Relaxed structures from a DFT study of SiH2I adsorbed on Co/Si-terminated CoSi2(110)

They can include metastable forms and reference structures, such as a clean host or a free molecule. Learned potentials proposed many of the starting structures, and made any amorphous part.

A slab (Co30H2ISi61), relaxed in rev-vdW-DF2 with the first 54 atoms held:
94
Lattice="11.3475 0 0 -3.7825 10.6985 0 0 0 25" pbc="T T F"
Co 0 0 6
Si 6.935 0.446 6
Si 9.456 1.337 6
Co 5.043 1.783 6
Si 0.63 2.229 6
Si 3.152 3.12 6
Co -1.261 3.566 6
Si 5.674 4.012 6
Si 8.195 4.904 6
Co 3.783 5.349 6
Si -0.63 5.795 6
Si 1.891 6.687 6
Co -2.522 7.132 6
Si 4.413 7.578 6
Si 6.935 8.47 6
Co 2.522 8.915 6
Si -1.891 9.361 6
Si 0.63 10.253 6
Si 1.261 0.446 7.891
Co 8.195 0.892 7.891
Si 3.783 1.337 7.891
Si 6.304 2.229 7.891
Co 1.891 2.675 7.891
Si 8.826 3.12 7.891
Si 0 4.012 7.891
Co 6.935 4.458 7.891
Si 2.522 4.904 7.891
Si 5.043 5.795 7.891
Co 0.63 6.241 7.891
Si 7.565 6.687 7.891
Si -1.261 7.578 7.891
Co 5.674 8.024 7.891
Si 1.261 8.47 7.891
Si 3.782 9.361 7.891
Co -0.63 9.807 7.891
Si 6.304 10.253 7.891
Co 0 0 9.783
Si 6.935 0.446 9.783
Si 9.456 1.337 9.783
Co 5.043 1.783 9.783
Si 0.63 2.229 9.783
Si 3.152 3.12 9.783
Co -1.261 3.566 9.783
Si 5.674 4.012 9.783
Si 8.195 4.904 9.783
Co 3.783 5.349 9.783
Si -0.63 5.795 9.783
Si 1.891 6.687 9.783
Co -2.522 7.132 9.783
Si 4.413 7.578 9.783
Si 6.935 8.47 9.783
Co 2.522 8.915 9.783
Si -1.891 9.361 9.783
Si 0.63 10.253 9.783
Co 1.887 2.676 11.596
Co 0.633 6.229 11.611
Co -0.629 9.81 11.611
Si 1.258 0.438 11.691
Co 8.188 0.897 11.706
Si 3.778 1.343 11.707
Si 6.279 2.236 11.703
Si 8.846 3.15 11.708
Si -0.028 4.008 11.725
Co 6.937 4.459 11.66
Si 2.524 4.894 11.704
Si 5.029 5.781 11.701
Si 7.58 6.685 11.682
Si -1.257 7.577 11.682
Co 5.667 8.022 11.704
Si 1.251 8.459 11.692
Si 3.759 9.357 11.701
Si 6.32 10.239 11.673
Si 9.559 1.336 13.419
Si 6.82 0.41 13.495
Si 0.723 2.246 13.521
Si 5.652 4.009 13.526
Si 8.226 4.93 13.523
Co -2.499 7.14 13.54
Si 4.317 7.537 13.495
Si 7.03 8.517 13.495
Co 0.016 0.034 13.632
Co 5.005 1.795 13.577
Si 3.052 3.087 13.598
Co 3.759 5.317 13.574
Si -0.578 5.824 13.559
Si 1.815 6.644 13.583
Co 2.48 8.897 13.564
Si -1.84 9.384 13.566
Si 0.549 10.233 13.579
Co -1.25 3.542 13.653
Si -0.069 0.455 15.838
I 10.181 2.898 16.236
H 1.175 0.667 16.649
H 6.56 10.4 16.737

A slab (Co30H2ISi61), relaxed in rev-vdW-DF2 with the first 54 atoms held:
94
Lattice="11.3475 0 0 -3.7825 10.6985 0 0 0 25" pbc="T T F"
Co 0 0 6
Si 6.935 0.446 6
Si 9.456 1.337 6
Co 5.043 1.783 6
Si 0.63 2.229 6
Si 3.152 3.12 6
Co -1.261 3.566 6
Si 5.674 4.012 6
Si 8.195 4.904 6
Co 3.783 5.349 6
Si -0.63 5.795 6
Si 1.891 6.687 6
Co -2.522 7.132 6
Si 4.413 7.578 6
Si 6.935 8.47 6
Co 2.522 8.915 6
Si -1.891 9.361 6
Si 0.63 10.253 6
Si 1.261 0.446 7.891
Co 8.195 0.892 7.891
Si 3.783 1.337 7.891
Si 6.304 2.229 7.891
Co 1.891 2.675 7.891
Si 8.826 3.12 7.891
Si 0 4.012 7.891
Co 6.935 4.458 7.891
Si 2.522 4.904 7.891
Si 5.043 5.795 7.891
Co 0.63 6.241 7.891
Si 7.565 6.687 7.891
Si -1.261 7.578 7.891
Co 5.674 8.024 7.891
Si 1.261 8.47 7.891
Si 3.782 9.361 7.891
Co -0.63 9.807 7.891
Si 6.304 10.253 7.891
Co 0 0 9.783
Si 6.935 0.446 9.783
Si 9.456 1.337 9.783
Co 5.043 1.783 9.783
Si 0.63 2.229 9.783
Si 3.152 3.12 9.783
Co -1.261 3.566 9.783
Si 5.674 4.012 9.783
Si 8.195 4.904 9.783
Co 3.783 5.349 9.783
Si -0.63 5.795 9.783
Si 1.891 6.687 9.783
Co -2.522 7.132 9.783
Si 4.413 7.578 9.783
Si 6.935 8.47 9.783
Co 2.522 8.915 9.783
Si -1.891 9.361 9.783
Si 0.63 10.253 9.783
Co 8.197 0.881 11.609
Co 6.936 4.46 11.609
Co 5.671 8.026 11.596
Si 1.246 0.435 11.7
Si 3.796 1.338 11.681
Si 6.307 2.228 11.682
Co 1.885 2.674 11.704
Si 8.817 3.11 11.693
Si -0.024 4.007 11.702
Si 2.539 4.891 11.674
Si 5.042 5.787 11.691
Co 0.624 6.245 11.703
Si 7.56 6.69 11.707
Si -1.285 7.581 11.702
Si 1.282 8.496 11.707
Si 3.755 9.359 11.725
Co -0.629 9.806 11.671
Si 6.304 10.245 11.703
Si 1.989 6.685 13.423
Co 5.065 1.794 13.539
Si 0.537 2.191 13.495
Si 3.246 3.169 13.497
Si -0.739 5.759 13.496
Si 4.507 7.593 13.518
Si -1.936 9.35 13.516
Si 0.675 10.283 13.515
Si 6.987 0.476 13.559
Si 9.374 1.298 13.584
Co 10.046 3.548 13.565
Si 5.726 4.037 13.567
Si 8.112 4.878 13.58
Co 3.799 5.385 13.633
Co 8.789 7.135 13.575
Si 6.84 8.437 13.597
Co 7.537 10.674 13.573
Co 2.536 8.89 13.653
Si 3.721 5.808 15.84
I 2.652 8.262 16.238
H 4.968 6.006 16.649
H 2.779 5.061 16.737

A slab (Co30H2ISi61), relaxed in rev-vdW-DF2 with the first 54 atoms held:
94
Lattice="11.3475 0 0 -3.7825 10.6985 0 0 0 25" pbc="T T F"
Co 0 0 6
Si 6.935 0.446 6
Si 9.456 1.337 6
Co 5.043 1.783 6
Si 0.63 2.229 6
Si 3.152 3.12 6
Co -1.261 3.566 6
Si 5.674 4.012 6
Si 8.195 4.904 6
Co 3.783 5.349 6
Si -0.63 5.795 6
Si 1.891 6.687 6
Co -2.522 7.132 6
Si 4.413 7.578 6
Si 6.935 8.47 6
Co 2.522 8.915 6
Si -1.891 9.361 6
Si 0.63 10.253 6
Si 1.261 0.446 7.891
Co 8.195 0.892 7.891
Si 3.783 1.337 7.891
Si 6.304 2.229 7.891
Co 1.891 2.675 7.891
Si 8.826 3.12 7.891
Si 0 4.012 7.891
Co 6.935 4.458 7.891
Si 2.522 4.904 7.891
Si 5.043 5.795 7.891
Co 0.63 6.241 7.891
Si 7.565 6.687 7.891
Si -1.261 7.578 7.891
Co 5.674 8.024 7.891
Si 1.261 8.47 7.891
Si 3.782 9.361 7.891
Co -0.63 9.807 7.891
Si 6.304 10.253 7.891
Co 0 0 9.783
Si 6.935 0.446 9.783
Si 9.456 1.337 9.783
Co 5.043 1.783 9.783
Si 0.63 2.229 9.783
Si 3.152 3.12 9.783
Co -1.261 3.566 9.783
Si 5.674 4.012 9.783
Si 8.195 4.904 9.783
Co 3.783 5.349 9.783
Si -0.63 5.795 9.783
Si 1.891 6.687 9.783
Co -2.522 7.132 9.783
Si 4.413 7.578 9.783
Si 6.935 8.47 9.783
Co 2.522 8.915 9.783
Si -1.891 9.361 9.783
Si 0.63 10.253 9.783
Co 8.186 0.901 11.605
Co 6.93 4.434 11.619
Co 5.689 8.022 11.614
Si 1.234 0.457 11.691
Si 3.814 1.373 11.732
Si 6.276 2.216 11.737
Co 1.911 2.676 11.676
Si 8.837 3.12 11.708
Si -0.012 4.002 11.696
Si 2.525 4.927 11.668
Si 5.05 5.791 11.676
Co 0.619 6.242 11.656
Si 7.565 6.665 11.688
Si -1.275 7.565 11.688
Si 1.285 8.451 11.674
Si 3.789 9.361 11.679
Co -0.626 9.821 11.742
Si 6.291 10.258 11.685
Si 0.775 10.237 13.442
Co 11.29 0.01 13.546
Si 0.606 2.232 13.516
Co 3.803 5.354 13.53
Si -0.657 5.787 13.516
Si 1.925 6.697 13.513
Si 4.47 7.573 13.534
Si -2.031 9.309 13.458
Si 7.046 0.441 13.582
Si 9.37 1.321 13.584
Si 3.076 3.178 13.579
Co 10.072 3.558 13.582
Si 5.715 4.043 13.564
Si 8.124 4.86 13.573
Co 8.798 7.099 13.558
Si 6.873 8.447 13.579
Co 2.568 8.904 13.556
Co 5.111 1.741 13.711
H 5.376 1.638 15.279
Si 3.729 2.002 15.496
I -1.099 10.634 16.478
H 3.882 2.906 16.672

A slab (Co30H2ISi61), relaxed in rev-vdW-DF2 with the first 54 atoms held:
94
Lattice="11.3475 0 0 -3.7825 10.6985 0 0 0 25" pbc="T T F"
Co 0 0 6
Si 6.935 0.446 6
Si 9.456 1.337 6
Co 5.043 1.783 6
Si 0.63 2.229 6
Si 3.152 3.12 6
Co -1.261 3.566 6
Si 5.674 4.012 6
Si 8.195 4.904 6
Co 3.783 5.349 6
Si -0.63 5.795 6
Si 1.891 6.687 6
Co -2.522 7.132 6
Si 4.413 7.578 6
Si 6.935 8.47 6
Co 2.522 8.915 6
Si -1.891 9.361 6
Si 0.63 10.253 6
Si 1.261 0.446 7.891
Co 8.195 0.892 7.891
Si 3.783 1.337 7.891
Si 6.304 2.229 7.891
Co 1.891 2.675 7.891
Si 8.826 3.12 7.891
Si 0 4.012 7.891
Co 6.935 4.458 7.891
Si 2.522 4.904 7.891
Si 5.043 5.795 7.891
Co 0.63 6.241 7.891
Si 7.565 6.687 7.891
Si -1.261 7.578 7.891
Co 5.674 8.024 7.891
Si 1.261 8.47 7.891
Si 3.782 9.361 7.891
Co -0.63 9.807 7.891
Si 6.304 10.253 7.891
Co 0 0 9.783
Si 6.935 0.446 9.783
Si 9.456 1.337 9.783
Co 5.043 1.783 9.783
Si 0.63 2.229 9.783
Si 3.152 3.12 9.783
Co -1.261 3.566 9.783
Si 5.674 4.012 9.783
Si 8.195 4.904 9.783
Co 3.783 5.349 9.783
Si -0.63 5.795 9.783
Si 1.891 6.687 9.783
Co -2.522 7.132 9.783
Si 4.413 7.578 9.783
Si 6.935 8.47 9.783
Co 2.522 8.915 9.783
Si -1.891 9.361 9.783
Si 0.63 10.253 9.783
Co 8.198 0.884 11.64
Co 1.887 2.659 11.616
Co 6.941 4.456 11.628
Co 5.68 8.032 11.622
Co -0.64 9.812 11.644
Si 1.229 0.428 11.732
Si 3.798 1.345 11.708
Si 6.295 2.23 11.693
Si 8.843 3.161 11.7
Si -0.018 3.997 11.72
Si 2.538 4.885 11.698
Si 5.04 5.798 11.699
Co 0.632 6.234 11.668
Si 7.574 6.69 11.689
Si -1.276 7.576 11.687
Si 1.264 8.478 11.694
Si 3.773 9.345 11.698
Si 6.341 10.249 11.729
Si 9.386 1.358 13.445
Si 6.933 0.449 13.528
Si 0.704 2.235 13.515
Si -0.667 5.8 13.52
Si 1.935 6.692 13.513
Co 5.049 1.792 13.576
Si 3.116 3.103 13.572
Si 5.734 4.027 13.561
Si 8.155 4.906 13.562
Co 3.796 5.332 13.564
Co 8.814 7.14 13.558
Si 4.469 7.593 13.579
Si 6.876 8.42 13.579
Co 2.527 8.916 13.57
Si -1.858 9.348 13.553
Si 0.618 10.24 13.553
Co -1.242 3.544 13.656
Co -3.763 10.681 13.738
H 0.224 0.041 15.362
Si 9.955 0.431 15.472
I 10.099 2.895 16.351
H 5.579 10.285 16.546

A slab (Co30H2ISi61), relaxed in rev-vdW-DF2 with the first 54 atoms held:
94
Lattice="11.3475 0 0 -3.7825 10.6985 0 0 0 25" pbc="T T F"
Co 0 0 6
Si 6.935 0.446 6
Si 9.456 1.337 6
Co 5.043 1.783 6
Si 0.63 2.229 6
Si 3.152 3.12 6
Co -1.261 3.566 6
Si 5.674 4.012 6
Si 8.195 4.904 6
Co 3.783 5.349 6
Si -0.63 5.795 6
Si 1.891 6.687 6
Co -2.522 7.132 6
Si 4.413 7.578 6
Si 6.935 8.47 6
Co 2.522 8.915 6
Si -1.891 9.361 6
Si 0.63 10.253 6
Si 1.261 0.446 7.891
Co 8.195 0.892 7.891
Si 3.783 1.337 7.891
Si 6.304 2.229 7.891
Co 1.891 2.675 7.891
Si 8.826 3.12 7.891
Si 0 4.012 7.891
Co 6.935 4.458 7.891
Si 2.522 4.904 7.891
Si 5.043 5.795 7.891
Co 0.63 6.241 7.891
Si 7.565 6.687 7.891
Si -1.261 7.578 7.891
Co 5.674 8.024 7.891
Si 1.261 8.47 7.891
Si 3.782 9.361 7.891
Co -0.63 9.807 7.891
Si 6.304 10.253 7.891
Co 0 0 9.783
Si 6.935 0.446 9.783
Si 9.456 1.337 9.783
Co 5.043 1.783 9.783
Si 0.63 2.229 9.783
Si 3.152 3.12 9.783
Co -1.261 3.566 9.783
Si 5.674 4.012 9.783
Si 8.195 4.904 9.783
Co 3.783 5.349 9.783
Si -0.63 5.795 9.783
Si 1.891 6.687 9.783
Co -2.522 7.132 9.783
Si 4.413 7.578 9.783
Si 6.935 8.47 9.783
Co 2.522 8.915 9.783
Si -1.891 9.361 9.783
Si 0.63 10.253 9.783
Co 1.918 2.7 11.626
Co 0.631 6.249 11.636
Co -0.646 9.785 11.619
Si 1.267 0.462 11.683
Co 8.201 0.886 11.668
Si 3.773 1.318 11.682
Si 6.3 2.188 11.663
Si 8.854 3.104 11.672
Si 0.01 4.02 11.682
Co 6.926 4.455 11.743
Si 2.549 4.933 11.743
Si 5.026 5.802 11.689
Si 7.568 6.692 11.673
Si -1.278 7.564 11.721
Co 5.68 8.025 11.675
Si 1.265 8.473 11.7
Si 3.755 9.374 11.678
Si 6.326 10.275 11.681
Si 5.572 3.896 13.443
Si 8.335 4.902 13.441
Si 6.897 0.443 13.514
Si 9.505 1.36 13.505
Co 5.01 1.739 13.546
Si 0.702 2.251 13.546
Si 4.349 7.668 13.474
Si 6.967 8.539 13.488
Co 0.03 0.022 13.555
Si 3.11 3.113 13.591
Co -1.213 3.567 13.552
Co 3.82 5.425 13.632
Si -0.58 5.83 13.599
Si 1.822 6.679 13.584
Co 8.762 7.12 13.644
Co 2.491 8.929 13.579
Si -1.852 9.36 13.575
Si 0.545 10.211 13.558
Si 7.964 6.771 15.671
I 5.404 5.463 15.855
H 8.477 5.697 16.589
H 7.445 7.85 16.579
